Relaxed structures from a DFT study of the fcc Cu(111) / C11b MoSi2(110) junction

They can include metastable forms and reference structures, such as a clean host or a free molecule. Learned potentials proposed many of the starting structures, and made any amorphous part.

The stack (15 Cu, 5 Mo and 10 Si atoms), relaxed in r2SCAN under constraints:
30
Lattice="4.4536 0 0 -2.2268 3.8508 0 0 0 33" pbc="T T F"
Cu 2.959 0 6.5
Cu 0.733 1.284 6.5
Cu 2.959 2.567 6.5
Cu 1.477 0 8.541
Cu 3.704 1.284 8.541
Cu 1.477 2.567 8.541
Cu 4.442 0.002 10.573
Cu 2.215 1.282 10.573
Cu -0.009 2.567 10.583
Cu 2.961 0.005 12.628
Cu 0.734 1.279 12.628
Cu 2.951 2.567 12.615
Cu 1.445 0.02 14.668
Cu 3.672 1.264 14.668
Cu 1.504 2.568 14.673
Si 2.226 1.289 16.768
Si 2.227 3.848 16.768
Mo 0.013 2.568 16.905
Si 0.001 1.292 19.082
Mo 2.227 2.568 19.115
Si 0.001 3.844 19.082
Si 2.229 1.292 21.355
Mo 0.002 2.568 21.385
Si 2.229 3.844 21.355
Si 0 1.296 23.642
Mo 2.227 2.568 23.642
Si 0 3.84 23.642
Si 2.227 1.296 25.917
Mo 0 2.568 25.917
Si 2.227 3.84 25.917

The stack (15 Cu, 5 Mo and 10 Si atoms), relaxed in r2SCAN under constraints:
30
Lattice="4.4536 0 0 -2.2268 3.8508 0 0 0 33" pbc="T T F"
Cu 2.959 0 6.5
Cu 0.733 1.284 6.5
Cu 2.959 2.567 6.5
Cu 1.477 0 8.541
Cu 3.704 1.284 8.541
Cu 1.477 2.567 8.541
Cu 4.44 0 10.58
Cu 2.231 1.276 10.575
Cu 0.004 2.575 10.575
Cu 0.751 1.286 12.606
Cu -1.476 2.565 12.606
Cu 2.974 0 12.654
Cu 1.455 0 14.674
Cu -0.714 1.305 14.669
Cu 1.513 2.546 14.669
Si 0.732 1.28 16.773
Si 2.959 2.57 16.773
Mo 2.945 0 16.911
Si 2.957 1.276 19.087
Si 0.73 2.574 19.087
Mo -1.495 3.85 19.121
Si 0.728 1.276 21.36
Si 2.955 2.574 21.36
Mo 0.728 3.85 21.39
Si 2.955 1.271 23.646
Si 0.728 2.578 23.646
Mo -1.498 3.85 23.646
Si 0.728 1.271 25.922
Si 2.955 2.578 25.922
Mo 0.728 3.85 25.922

The stack (15 Cu, 5 Mo and 10 Si atoms), relaxed in r2SCAN under constraints:
30
Lattice="4.4536 0 0 -2.2268 3.8508 0 0 0 33" pbc="T T F"
Cu 2.959 0 6.5
Cu 0.733 1.284 6.5
Cu 2.959 2.567 6.5
Cu 1.477 0 8.541
Cu 3.704 1.284 8.541
Cu 1.477 2.567 8.541
Cu 2.22 1.276 10.575
Cu -0.007 2.573 10.575
Cu -2.216 3.85 10.578
Cu 0.746 1.287 12.633
Cu -1.481 2.561 12.633
Cu 0.755 3.85 12.619
Cu 2.257 1.301 14.679
Cu 0.03 2.547 14.678
Cu 2.2 3.849 14.681
Si 3.696 1.277 16.777
Si 1.469 2.569 16.777
Mo -0.772 3.848 16.915
Si 1.464 1.273 19.092
Si -0.763 2.572 19.092
Mo 1.465 3.848 19.124
Si 3.687 1.273 21.366
Si 1.46 2.572 21.366
Mo -0.767 3.848 21.396
Si 1.459 1.269 23.653
Si -0.768 2.575 23.653
Mo 1.459 3.847 23.653
Si 3.686 1.269 25.929
Si 1.459 2.575 25.929
Mo -0.768 3.847 25.929

The stack (15 Cu, 5 Mo and 10 Si atoms), relaxed in r2SCAN under constraints:
30
Lattice="4.4536 0 0 -2.2268 3.8508 0 0 0 33" pbc="T T F"
Cu 2.959 0 6.5
Cu 0.733 1.284 6.5
Cu 2.959 2.567 6.5
Cu 1.477 0 8.541
Cu 3.704 1.284 8.541
Cu 1.477 2.567 8.541
Cu 2.228 1.292 10.574
Cu -0.016 2.567 10.579
Cu 2.228 3.842 10.574
Cu 2.972 0.003 12.605
Cu 0.745 1.281 12.605
Cu -1.485 2.567 12.652
Cu 1.502 0.021 14.669
Cu -0.724 1.262 14.668
Cu 1.445 2.567 14.67
Si 0.718 1.287 16.771
Si 0.718 3.848 16.771
Mo 2.93 2.567 16.909
Si 2.941 1.291 19.084
Mo 0.716 2.567 19.118
Si -1.513 3.843 19.084
Si 0.71 1.291 21.357
Mo 2.937 2.567 21.388
Si 0.71 3.843 21.357
Si 2.935 1.294 23.643
Mo 0.708 2.567 23.643
Si -1.519 3.839 23.643
Si 0.708 1.294 25.919
Mo 2.935 2.567 25.919
Si 0.708 3.839 25.919

The stack (15 Cu, 5 Mo and 10 Si atoms), relaxed in r2SCAN under constraints:
30
Lattice="4.4536 0 0 -2.2268 3.8508 0 0 0 33" pbc="T T F"
Cu 2.959 0 6.5
Cu 0.733 1.284 6.5
Cu 2.959 2.567 6.5
Cu 1.477 0 8.541
Cu 3.704 1.284 8.541
Cu 1.477 2.567 8.541
Cu 2.22 1.284 10.583
Cu -0.009 2.563 10.57
Cu 2.224 3.849 10.571
Cu 0.735 1.277 12.629
Cu -1.482 2.571 12.626
Cu 0.743 3.836 12.609
Cu 3.717 1.272 14.657
Cu 1.456 2.596 14.667
Cu -0.76 3.823 14.674
Si 0.002 0.031 16.75
Si 0.017 2.597 16.751
Mo 2.231 1.333 16.912
Si 1.096 0.688 19.043
Si -1.075 1.952 19.042
Mo 1.125 3.246 19.075
Si 3.355 0.671 21.298
Si 1.125 1.971 21.298
Mo -1.1 3.246 21.323
Si 1.128 0.668 23.581
Si -1.099 1.975 23.581
Mo 1.128 3.247 23.581
Si 3.355 0.668 25.857
Si 1.128 1.975 25.857
Mo -1.099 3.247 25.857

The stack (15 Cu, 5 Mo and 10 Si atoms), relaxed in r2SCAN under constraints:
30
Lattice="4.4536 0 0 -2.2268 3.8508 0 0 0 33" pbc="T T F"
Cu 2.959 0 6.5
Cu 0.733 1.284 6.5
Cu 2.959 2.567 6.5
Cu 1.477 0 8.541
Cu 3.704 1.284 8.541
Cu 1.477 2.567 8.541
Cu 0 0.011 10.575
Cu 2.212 1.285 10.574
Cu -0.001 2.561 10.571
Cu 2.967 0.004 12.611
Cu 0.738 1.286 12.647
Cu -1.481 2.573 12.61
Cu 2.25 1.304 14.668
Cu 0.001 2.602 14.681
Cu 2.217 3.834 14.674
Si 2.98 2.544 16.759
Si 0.767 3.828 16.76
Mo 0.755 1.243 16.924
Si 1.903 0.623 19.052
Si -0.381 1.887 19.053
Mo 1.875 3.179 19.085
Si 4.102 0.604 21.308
Si 1.879 1.904 21.307
Mo -0.349 3.18 21.332
Si 1.879 0.6 23.59
Si -0.348 1.907 23.59
Mo 1.879 3.179 23.59
Si 4.106 0.6 25.866
Si 1.879 1.907 25.866
Mo -0.348 3.179 25.866

One of the parted halves (15 Cu atoms), relaxed in r2SCAN with the first 6 atoms held:
15
Lattice="4.4536 0 0 -2.2268 3.8508 0 0 0 33" pbc="T T F"
Cu 2.959 0 6.5
Cu 0.733 1.284 6.5
Cu 2.959 2.567 6.5
Cu 1.477 0 8.541
Cu 3.704 1.284 8.541
Cu 1.477 2.567 8.541
Cu 4.447 0 10.576
Cu 2.22 1.284 10.576
Cu -0.006 2.568 10.576
Cu 2.965 0.001 12.613
Cu 0.738 1.285 12.613
Cu 2.965 2.569 12.614
Cu 1.474 0.002 14.629
Cu 3.701 1.285 14.628
Cu 1.472 2.567 14.629

One of the parted halves (5 Mo and 10 Si atoms), relaxed in r2SCAN with the first 6 atoms held:
15
Lattice="4.4536 0 0 -2.2268 3.8508 0 0 0 33" pbc="T T F"
Si 0 1.296 23.642
Mo 2.227 2.568 23.642
Si 0 3.84 23.642
Si 2.227 1.296 25.917
Mo 0 2.568 25.917
Si 2.227 3.84 25.917
Si 2.227 1.308 16.821
Si 2.226 3.827 16.82
Mo 0 2.568 16.908
Si 0 1.299 19.073
Mo 2.227 2.568 19.117
Si 0 3.837 19.073
Si 2.227 1.289 21.363
Mo 0 2.568 21.378
Si 2.227 3.847 21.363
